Relaxed crystal structures

CPO2NF2 (I-4), relaxed in r2SCAN+D4:
{"group": "I-4", "cell": {"a": 12.752, "c": 4.886}, "sites": [["C", "8g", 0.103, 0.1409, 0.2438], ["P", "8g", 0.1641, 0.3354, 0.269], ["O", "8g", 0.0508, 0.89, 0.7563], ["O", "8g", 0.1752, 0.7755, 0.2878], ["N", "8g", 0.087, 0.235, 0.2386], ["F", "8g", 0.0832, 0.6076, 0.4098], ["F", "8g", 0.1195, 0.6395, 0.9471]]}

CPNF2 (Pmn21), relaxed in r2SCAN+D4:
{"group": "Pmn2_1", "cell": {"a": 5.161, "b": 7.453, "c": 4.259}, "sites": [["P", "2a", 0, 0.2189, 0.5], ["C", "2a", 0, 0.4381, 0.3012], ["N", "2a", 0, 0.5855, 0.2171], ["F", "4b", 0.2292, 0.1354, 0.3042]]}

P2O2F4 (Cm), relaxed in r2SCAN+D4:
{"group": "Cm", "cell": {"a": 4.441, "b": 8.348, "c": 6.797, "beta": 105.07}, "sites": [["P", "2a", 0, 0, 0], ["P", "2a", 0.1576, 0, 0.4462], ["O", "2a", 0.9202, 0, 0.2331], ["O", "2a", 1.0228, 0, 0.6183], ["F", "4b", 0.77, 0.1412, 0.9155], ["F", "4b", 0.3769, 0.1412, 0.439]]}

P2O2F4 (Cm), relaxed in PBE+D3:
{"group": "Cm", "cell": {"a": 4.563, "b": 8.688, "c": 6.887, "beta": 103.1}, "sites": [["P", "2a", 0, 0, 0], ["P", "2a", 0.1597, 0, 0.4434], ["O", "2a", 0.9287, 0, 0.2364], ["O", "2a", 0.0276, 0, 0.6174], ["F", "4b", 0.7741, 0.1377, 0.9241], ["F", "4b", 0.3746, 0.1373, 0.4318]]}

P4O6F6 (R3), relaxed in r2SCAN+D4:
{"group": "R3", "cell": {"a": 10.612, "c": 10.066}, "sites": [["P", "3a", 0, 0, 0], ["O", "9b", 0.0866, 0.1506, 0.9078], ["P", "9b", 0.1253, 0.312, 0.9098], ["O", "9b", 0.2188, 0.3999, 0.8023], ["F", "9b", 0.1841, 0.3683, 0.0493], ["F", "9b", -0.0216, 0.3071, 0.9157]]}

P3O4F5 (Cmc21), relaxed in r2SCAN+D4:
{"group": "Cmc2_1", "cell": {"a": 9.995, "b": 9.377, "c": 8.286}, "sites": [["P", "4a", 0, 0.136, 0], ["F", "4a", 0, 0.0801, 0.8225], ["O", "8b", 0.1225, 0.2556, 0.9634], ["P", "8b", 0.2344, 0.3257, 0.0654], ["O", "8b", 0.2975, 0.4479, -0.0096], ["F", "8b", 0.3307, 0.2053, 0.1113], ["F", "8b", 0.168, 0.355, 0.2299]]}

CP2O3NF3 (P1), relaxed in r2SCAN+D4:
{"group": "P1", "cell": {"a": 4.405, "b": 5.455, "c": 6.903, "alpha": 80.29, "beta": 101.3, "gamma": 109.64}, "sites": [["P", "1a", 0, 0, 0], ["P", "1a", 0.2762, 0.1183, 0.408], ["O", "1a", 0.9901, 0.0055, 0.2428], ["O", "1a", 0.1927, 0.2007, 0.5737], ["O", "1a", -0.0931, 0.5986, 0.6506], ["F", "1a", 0.5242, 0.3356, 0.2931], ["F", "1a", 0.4545, 0.9128, 0.4649], ["F", "1a", 0.658, 0.7792, 0.9705], ["N", "1a", 0.8768, 0.2629, 0.9193], ["C", "1a", 0.9006, 0.4293, 0.7776]]}

CP2O3NF3 (P1), relaxed in r2SCAN+D4:
{"group": "P1", "cell": {"a": 4.562, "b": 4.987, "c": 7.264, "alpha": 74.17, "beta": 104.82, "gamma": 86.08}, "sites": [["P", "1a", 0, 0, 0], ["P", "1a", 0.2031, 0.1193, 0.3845], ["O", "1a", 0.9581, 0.0661, 0.2093], ["O", "1a", 0.0842, 0.1947, 0.5328], ["O", "1a", 0.282, 0.5477, 0.8141], ["F", "1a", 0.3813, 0.3356, 0.2814], ["F", "1a", 0.4484, 0.8557, 0.4613], ["F", "1a", 0.8543, 0.7166, 1.037], ["N", "1a", 0.694, 0.2134, 0.8365], ["C", "1a", 0.4846, 0.3813, 0.83]]}

P3O5F3 (Cm), relaxed in r2SCAN+D4:
{"group": "Cm", "cell": {"a": 9.68, "b": 9.164, "c": 4.597, "beta": 123.85}, "sites": [["P", "2a", 0, 0, 0], ["F", "2a", 0.8937, 0, 0.5889], ["O", "4b", 0.1267, 0.1381, 1.0543], ["P", "4b", 0.2834, 0.1568, 0.0419], ["O", "2a", 0.3102, 0, -0.0729], ["O", "4b", 0.2836, 0.2741, 0.8315], ["F", "4b", 0.4262, 0.163, 0.4304]]}

P3O5F3 (P1), relaxed in r2SCAN+D4:
{"group": "P1", "cell": {"a": 4.825, "b": 4.871, "c": 7.077, "alpha": 88.06, "beta": 91.96, "gamma": 118.43}, "sites": [["P", "1a", 0.195, 0.98, 0.01], ["P", "1a", 0.1802, 0.3545, 0.3333], ["P", "1a", 0.8285, 0.926, 0.6566], ["O", "1a", 0.0947, 0.0404, 0.2048], ["O", "1a", 0.5221, 0.9041, 0.6189], ["O", "1a", -0.052, 1.0083, 0.8683], ["O", "1a", 0.1131, 0.1728, 0.5399], ["O", "1a", 0.2181, 0.6945, 1.0023], ["F", "1a", 0.5002, 0.2794, 0.9639], ["F", "1a", 0.8475, 0.3393, 0.3026], ["F", "1a", 0.8409, 0.6208, 0.6288]]}

P3O5F3 (Cm), relaxed in r2SCAN+D4:
{"group": "Cm", "cell": {"a": 9.368, "b": 10.27, "c": 4.987, "beta": 134.55}, "sites": [["P", "2a", 0, 0, 0], ["F", "2a", 0.1082, 0, 0.4244], ["O", "4b", 0.1266, 0.1209, 1.0274], ["P", "4b", 0.3528, 0.1389, 0.2493], ["O", "2a", 0.4194, 0, 0.2227], ["O", "4b", 0.3976, 0.2477, 0.135], ["F", "4b", 0.4595, 0.1401, 0.6629]]}

P3O4F5 (P1), relaxed in r2SCAN+D4:
{"group": "P1", "cell": {"a": 4.772, "b": 4.777, "c": 9.183, "alpha": 106.29, "beta": 105.69, "gamma": 59.49}, "sites": [["P", "1a", 0, 0, 0], ["P", "1a", 0.294, 0.0181, 0.3219], ["P", "1a", 0.1803, -0.0496, 0.6137], ["O", "1a", 1.0759, -0.0752, 0.1766], ["O", "1a", 1.1246, 0.0377, 0.453], ["O", "1a", 0.9092, -0.0682, 0.6445], ["O", "1a", 0.3296, 0.3052, 0.3282], ["F", "1a", 0.6603, 0.3233, 1.0151], ["F", "1a", 0.856, 0.7517, 0.9277], ["F", "1a", 0.6192, 0.6984, 0.3321], ["F", "1a", 0.2653, 0.2114, 0.7247], ["F", "1a", 0.5116, 0.6404, 0.624]]}

P3O4F5 (P1), relaxed in r2SCAN+D4:
{"group": "P1", "cell": {"a": 4.75, "b": 4.802, "c": 9.322, "alpha": 98.84, "beta": 110.16, "gamma": 60.24}, "sites": [["P", "1a", 0.985, 0, 0.005], ["P", "1a", 0.2585, 0.0242, 0.3302], ["P", "1a", 0.0641, 1.0052, 0.603], ["O", "1a", -0.0144, 0.981, 0.1723], ["O", "1a", 0.083, -0.0422, 0.4365], ["O", "1a", 0.763, 1.016, 0.6158], ["O", "1a", 0.2751, 1.011, 0.9925], ["F", "1a", 0.6373, 0.2845, -0.0673], ["F", "1a", 0.9341, 0.7161, 0.9305], ["F", "1a", 0.5647, 0.6707, 0.3392], ["F", "1a", 0.105, 0.3029, 0.6589], ["F", "1a", 0.4032, 0.7352, 0.6942]]}
